Relaxed surfaces of Mo3Te2Se4 (Cm)

Miller indices refer to the conventional cell with roughly a = 17.6 Å, b = 3.4 Å, c = 10.2 Å, beta = 137.2°. A slab's termination, or an adsorbate's site, needn't be the most stable one. Unless it was free, the lattice is the bulk crystal's, which may come from another functional.

A (001) slab (6 Mo, 8 Se and 4 Te atoms), relaxed in r2SCAN+rVV10 with the first 6 atoms held:
18
Lattice="3.3866 0 0 1.6933 8.7938 0 0 0 25.0412" pbc="T T F"
Se 3.387 3.954 10.738
Se 1.693 1.113 10.751
Te 1.693 6.892 10.91
Te 3.387 8.056 14.131
Se 3.387 2.231 14.293
Se 1.693 5.068 14.282
Te 1.693 6.914 7.276
Se 3.387 3.944 7.445
Se 1.693 1.103 7.459
Mo 3.387 2.041 9.1
Mo 1.693 4.88 9.085
Mo 3.387 7.973 9.102
Mo 1.693 3.168 15.937
Mo 3.387 6.015 15.927
Mo 3.387 0.311 15.951
Se 3.387 2.239 17.586
Se 1.693 5.084 17.572
Te 3.387 8.031 17.765

A (010) slab (21 Mo, 28 Se and 14 Te atoms), relaxed in r2SCAN+rVV10:
63
Lattice="10.2722 0 0 2.8472 11.7134 0 0 0 24.7399" pbc="T T F"
Se 10.179 0.936 6.63
Te 5.28 11.037 6.587
Te 7.388 9.176 6.823
Se 7.221 3.201 7.064
Se 3.315 5.414 7.291
Se 11.346 7.913 7.3
Mo 3.475 7.845 7.799
Mo 9.379 2.606 8.027
Te 9.242 5.447 8.349
Mo 7.344 11.333 8.484
Se 4.603 2.08 8.944
Mo 1.572 6.022 8.923
Mo 5.467 9.515 8.906
Se 9.784 11.388 8.971
Te 1.425 3.335 9.11
Se 5.486 7.074 9.109
Se 3.042 9.911 9.124
Mo 7.116 2.219 9.24
Se 9.197 1.465 10.417
Te 2.551 0.103 10.521
Te 7.75 9.34 10.54
Mo 9.358 3.961 10.651
Se 6.816 4.138 10.736
Se 3.259 5.413 10.735
Se 11.341 7.829 10.651
Mo 3.625 7.939 10.654
Mo 5.308 0.414 10.859
Mo 7.276 2.231 12.37
Se 4.727 2.294 12.37
Te 1.081 3.308 12.37
Mo 11.712 6.021 12.37
Te 9 6.066 12.37
Se 5.413 7.332 12.37
Se 3.225 9.784 12.37
Mo 5.735 9.801 12.37
Se 9.992 11.396 12.37
Mo 5.308 0.414 13.881
Se 6.816 4.138 14.004
Se 3.259 5.413 14.005
Mo 9.358 3.961 14.089
Se 11.341 7.829 14.089
Mo 3.625 7.939 14.086
Te 2.551 0.103 14.218
Te 7.75 9.34 14.2
Se 9.197 1.465 14.323
Mo 7.116 2.219 15.5
Te 1.425 3.335 15.629
Se 5.486 7.074 15.631
Se 3.042 9.911 15.616
Se 4.603 2.08 15.795
Mo 1.572 6.022 15.817
Mo 5.467 9.515 15.834
Se 9.784 11.388 15.769
Mo 7.344 11.333 16.255
Te 9.242 5.447 16.39
Mo 9.379 2.606 16.713
Mo 3.475 7.845 16.941
Se 3.315 5.414 17.449
Se 11.346 7.913 17.44
Se 7.221 3.201 17.676
Te 7.388 9.176 17.917
Se 10.179 0.936 18.11
Te 5.28 11.037 18.152

A (20-3) slab (12 Mo, 16 Se and 8 Te atoms), relaxed in r2SCAN+rVV10 with the first 15 atoms held:
36
Lattice="3.3866 0 0 1.6933 19.9298 0 0 0 28.8987" pbc="T T F"
Te 3.387 10.469 12.16
Mo 3.387 14.76 12.517
Te 3.387 0.011 12.553
Se 1.693 7.714 13.327
Se 3.387 17.122 13.4
Mo 1.693 12.083 13.507
Se 3.387 5.053 14.312
Se 1.693 14.458 14.388
Mo 3.387 9.162 14.546
Te 1.693 2.21 15.179
Mo 1.693 6.5 15.536
Te 3.387 11.681 15.571
Se 1.693 19.384 16.346
Se 1.693 8.862 16.418
Mo 3.387 3.823 16.526
Se 3.387 4.472 7.393
Se 1.693 1.747 8.341
Mo 1.693 5.7 8.763
Te 1.693 18.747 9.135
Mo 3.387 3.173 9.59
Se 3.387 15.988 10.31
Mo 1.693 0.431 10.497
Se 3.387 5.529 10.594
Se 1.693 13.317 11.297
Se 1.693 2.785 11.438
Mo 1.693 17.431 11.527
Se 3.387 16.716 17.312
Se 3.387 6.193 17.404
Mo 1.693 0.91 17.564
Te 1.693 13.768 18.372
Mo 1.693 18.166 18.546
Te 1.693 3.434 18.599
Se 3.387 0.596 19.429
Mo 3.387 15.525 19.532
Se 3.387 17.876 20.422
Te 1.693 14.927 21.545

A (201) slab (12 Mo, 16 Se and 8 Te atoms), relaxed in r2SCAN+rVV10 with the first 18 atoms held:
36
Lattice="3.3866 0 0 1.6933 17.8217 0 0 0 30.1258" pbc="T T F"
Se 1.693 6.872 11.955
Se 1.693 0.126 12.709
Mo 1.693 4.467 12.749
Se 3.387 9.496 13.033
Mo 3.387 7.107 13.835
Te 3.387 2.774 13.996
Te 1.693 12.313 14.041
Mo 1.693 9.735 14.91
Se 1.693 5.618 15.006
Se 3.387 14.992 15.33
Se 3.387 8.246 16.084
Mo 3.387 12.587 16.125
Se 1.693 17.616 16.409
Mo 1.693 15.227 17.211
Te 1.693 2.612 17.417
Te 1.693 10.894 17.371
Mo 1.693 0.033 18.286
Se 3.387 13.738 18.382
Te 3.387 13.745 7.329
Se 1.693 16.58 8.585
Mo 1.693 14.193 9.391
Se 1.693 1.376 9.667
Te 3.387 12.345 10.392
Mo 3.387 16.805 10.468
Te 3.387 4.187 10.655
Mo 3.387 1.616 11.542
Se 1.693 15.308 11.646
Se 3.387 5.27 18.662
Mo 3.387 2.881 19.493
Se 1.693 16.368 19.453
Se 1.693 7.942 19.625
Mo 1.693 5.557 20.531
Te 1.693 1.197 20.759
Mo 3.387 8.048 21.461
Se 3.387 4.078 21.715
Se 1.693 6.762 22.779
